Relaxed structures: Pm-3m Pd3Sn(100) on Pm-3m KMnF3(100)

2 cells of Pd3Sn(100) on 1 of KMnF3(100), with [01-1] along [011]; the film is strained by +4.0% and +4.0% in the plane and −4.6% along its normal. The learned potential PET-MAD placed the film on the substrate, for up to three pairs of terminations. DFT then relaxed up to 6 Å on each side of the interface, with the rest of the substrate held and the rest of the film rigid, and the same atoms of each slab alone.

The interface (30 F, 10 K, 10 Mn, 18 Pd and 6 Sn atoms), relaxed in r2SCAN+rVV10:
74
Lattice="5.8731 0 0 0 5.8731 0 0 0 43.2" pbc="T T F"
F 5.864 0.002 6.859
F 2.938 2.936 6.861
K 2.943 0.005 7.072
K 0 2.938 7.074
Mn 2.935 2.936 8.806
Mn 5.872 5.872 8.805
F 1.47 1.468 8.863
F 4.404 1.468 8.865
F 1.469 4.408 8.86
F 4.406 4.405 8.863
F 0.002 0 10.797
K 2.934 0.001 10.85
F 2.935 2.936 10.799
K 5.871 2.937 10.851
Mn 0 0 12.773
F 1.468 1.468 12.773
F 4.405 1.468 12.773
Mn 2.937 2.937 12.773
F 1.468 4.405 12.773
F 4.405 4.405 12.773
F 0 0 14.849
K 2.937 0 14.849
K 0 2.937 14.849
F 2.937 2.937 14.849
Mn 0 0 16.926
F 1.468 1.468 16.926
F 4.405 1.468 16.926
Mn 2.937 2.937 16.926
F 1.468 4.405 16.926
F 4.405 4.405 16.926
F 0 0 19.002
K 2.937 0 19.002
K 0 2.937 19.002
F 2.937 2.937 19.002
Mn 5.847 0.001 21.033
F 1.445 1.467 20.966
F 4.382 1.471 20.964
Mn 2.911 2.937 21.034
F 1.446 4.409 20.965
F 4.383 4.402 20.962
K 2.872 0.002 23.028
F 5.802 0.001 23.029
F 2.872 2.941 23.03
K 5.806 2.94 23.028
F 1.381 1.468 24.78
F 4.317 1.476 24.784
F 1.38 4.412 24.782
F 4.318 4.405 24.786
Mn 5.765 0.005 25.127
Mn 2.828 2.941 25.128
Pd 1.113 1.488 27.231
Pd 4.049 1.473 27.234
Pd 1.113 4.41 27.232
Pd 4.049 4.424 27.234
Sn 2.575 0.012 28.935
Sn 5.514 2.948 28.935
Pd 5.534 0.013 29.081
Pd 2.594 2.949 29.081
Pd 1.119 1.483 30.915
Pd 4.053 1.478 30.913
Pd 1.113 4.411 30.915
Pd 4.052 4.423 30.913
Sn 2.585 0.009 32.745
Sn 5.521 2.946 32.745
Pd 5.519 0.015 32.786
Pd 2.583 2.951 32.786
Pd 1.119 1.48 34.673
Pd 4.051 1.48 34.673
Pd 1.115 4.416 34.673
Pd 4.056 4.416 34.673
Sn 2.585 0.008 36.502
Pd 5.526 0.018 36.511
Sn 5.521 2.945 36.502
Pd 2.589 2.954 36.511

The strained slab of Pm-3m Pd3Sn(100) alone (18 Pd and 6 Sn atoms), relaxed in r2SCAN+rVV10:
24
Lattice="5.8731 0 0 0 5.8731 0 0 0 22.4" pbc="T T F"
Pd 1.05 1.482 6.564
Pd 3.985 1.483 6.564
Pd 1.049 4.419 6.564
Pd 3.986 4.419 6.564
Sn 2.518 0.013 8.26
Sn 5.454 2.95 8.26
Pd 5.454 0.015 8.386
Pd 2.517 2.951 8.386
Pd 1.05 1.482 10.239
Pd 3.984 1.483 10.239
Pd 1.047 4.419 10.239
Pd 3.986 4.419 10.239
Sn 2.517 0.011 12.069
Pd 5.452 0.017 12.11
Sn 5.454 2.947 12.069
Pd 2.516 2.953 12.11
Pd 1.052 1.481 13.997
Pd 3.984 1.481 13.997
Pd 1.047 4.418 13.997
Pd 3.989 4.418 13.997
Sn 2.517 0.01 15.826
Pd 5.458 0.019 15.835
Sn 5.454 2.946 15.826
Pd 2.522 2.956 15.835

The interface (30 F, 10 K, 10 Mn, 18 Pd and 6 Sn atoms), relaxed in r2SCAN+rVV10:
74
Lattice="5.8731 0 0 0 5.8731 0 0 0 43.2" pbc="T T F"
F 5.864 0.002 6.704
F 2.938 2.936 6.705
K 2.943 0.005 6.917
K 0 2.938 6.918
F 1.47 1.468 8.708
F 4.404 1.468 8.71
Mn 2.935 2.936 8.651
F 1.469 4.408 8.704
F 4.406 4.405 8.708
Mn 5.872 5.872 8.65
F 0.002 0 10.641
F 2.935 2.936 10.644
K 2.934 0.001 10.694
K 5.871 2.937 10.696
Mn 0 0 12.617
F 1.468 1.468 12.617
F 4.405 1.468 12.617
Mn 2.937 2.937 12.617
F 1.468 4.405 12.617
F 4.405 4.405 12.617
F 0 0 14.694
K 2.937 0 14.694
K 0 2.937 14.694
F 2.937 2.937 14.694
Mn 0 0 16.77
F 1.468 1.468 16.77
F 4.405 1.468 16.77
Mn 2.937 2.937 16.77
F 1.468 4.405 16.77
F 4.405 4.405 16.77
F 0 0 18.847
K 2.937 0 18.847
K 0 2.937 18.847
F 2.937 2.937 18.847
F 4.402 4.41 20.85
Mn 5.87 0.003 20.882
F 1.466 1.469 20.861
F 4.402 1.474 20.859
Mn 2.934 2.94 20.882
F 1.465 4.407 20.864
K 2.932 0.007 22.896
F 5.853 0.005 22.915
F 2.939 2.95 22.915
K 5.862 2.946 22.896
F 1.46 1.477 24.715
F 4.396 4.415 24.737
F 4.399 1.476 24.829
F 1.462 4.412 24.82
Mn 5.867 0.009 24.942
Mn 2.928 2.944 24.942
Pd 3.748 2.131 27.392
Pd 0.82 5.071 27.392
Sn 0.881 2.067 27.52
Sn 3.814 5.005 27.521
Pd 2.341 0.609 29.281
Pd 5.256 0.628 29.276
Pd 5.278 3.544 29.273
Pd 2.32 3.564 29.279
Pd 3.796 2.093 31.107
Pd 0.856 5.027 31.107
Sn 0.861 2.085 31.246
Sn 3.799 5.021 31.246
Pd 2.326 0.625 33.036
Pd 5.262 0.619 33.035
Pd 2.326 3.555 33.035
Pd 5.262 3.562 33.036
Pd 3.8 2.091 34.878
Pd 0.864 5.027 34.878
Sn 0.857 2.086 34.972
Sn 3.793 5.022 34.972
Pd 2.334 0.623 36.682
Pd 5.264 0.617 36.683
Pd 2.327 3.553 36.683
Pd 5.27 3.559 36.682

The strained slab of Pm-3m Pd3Sn(100) alone (18 Pd and 6 Sn atoms), relaxed in r2SCAN+rVV10:
24
Lattice="5.8731 0 0 0 5.8731 0 0 0 22.4" pbc="T T F"
Sn 0.859 2.093 6.636
Pd 3.796 2.095 6.564
Pd 0.856 5.02 6.564
Sn 3.798 5.024 6.636
Pd 2.326 0.623 8.421
Pd 5.263 0.621 8.423
Pd 2.329 3.56 8.428
Pd 5.265 3.557 8.43
Pd 3.795 2.087 10.259
Pd 0.861 5.029 10.259
Sn 0.858 2.088 10.394
Sn 3.793 5.026 10.393
Pd 2.326 0.624 12.187
Pd 5.263 0.618 12.187
Pd 2.326 3.554 12.187
Pd 5.263 3.561 12.187
Pd 3.801 2.09 14.03
Pd 0.864 5.026 14.03
Sn 0.857 2.085 14.123
Sn 3.794 5.021 14.123
Pd 2.334 0.622 15.834
Pd 5.264 0.616 15.835
Pd 2.328 3.553 15.835
Pd 5.271 3.558 15.834

The interface (30 F, 10 K, 10 Mn, 18 Pd and 6 Sn atoms), relaxed in r2SCAN+rVV10:
74
Lattice="5.8731 0 0 0 5.8731 0 0 0 43.2" pbc="T T F"
F 1.468 1.473 6.639
F 4.406 1.469 6.637
F 1.464 4.411 6.638
F 4.401 4.406 6.638
Mn 5.871 0.001 6.69
Mn 2.934 2.937 6.69
K 2.941 0.003 8.578
F 5.87 0 8.649
K 0 2.944 8.58
F 2.935 2.936 8.649
Mn 5.872 -0.001 10.623
F 1.467 1.47 10.619
F 4.403 1.468 10.62
Mn 2.934 2.935 10.623
F 1.468 4.409 10.618
F 4.407 4.403 10.62
F 0 0 12.591
K 2.937 0 12.591
K 0 2.937 12.591
F 2.937 2.937 12.591
Mn 0 0 14.667
F 1.468 1.468 14.667
F 4.405 1.468 14.667
Mn 2.937 2.937 14.667
F 1.468 4.405 14.667
F 4.405 4.405 14.667
F 0 0 16.744
K 2.937 0 16.744
K 0 2.937 16.744
F 2.937 2.937 16.744
Mn 0 0 18.82
F 1.468 1.468 18.82
F 4.405 1.468 18.82
Mn 2.937 2.937 18.82
F 1.468 4.405 18.82
F 4.405 4.405 18.82
K 2.934 0 20.809
K 5.87 2.937 20.81
F 2.938 2.929 20.859
F 5.872 5.869 20.859
F 1.442 1.487 22.811
F 4.402 1.467 22.808
F 1.465 4.403 22.802
F 4.378 4.423 22.81
Mn 5.865 0.001 22.911
Mn 2.929 2.938 22.911
K 2.884 0.048 24.645
K 5.822 2.987 24.645
F 2.993 2.861 24.924
F 0.062 5.79 24.924
Pd 3.375 2.37 27.334
Pd 0.437 5.307 27.338
Pd 0.463 2.335 27.474
Pd 3.399 5.272 27.476
Sn 1.928 0.883 29.11
Sn 4.864 3.817 29.11
Pd 4.814 0.923 29.229
Pd 1.879 3.856 29.229
Pd 0.427 2.374 31.077
Pd 3.35 2.386 31.064
Pd 0.416 5.325 31.061
Pd 3.366 5.308 31.076
Sn 1.89 0.909 32.903
Pd 4.825 0.915 32.944
Sn 4.827 3.846 32.903
Pd 1.888 3.851 32.944
Pd 0.425 2.38 34.831
Pd 3.357 2.38 34.831
Pd 0.42 5.316 34.831
Pd 3.361 5.316 34.831
Sn 1.89 0.908 36.66
Pd 4.831 0.918 36.669
Sn 4.827 3.844 36.66
Pd 1.894 3.854 36.669
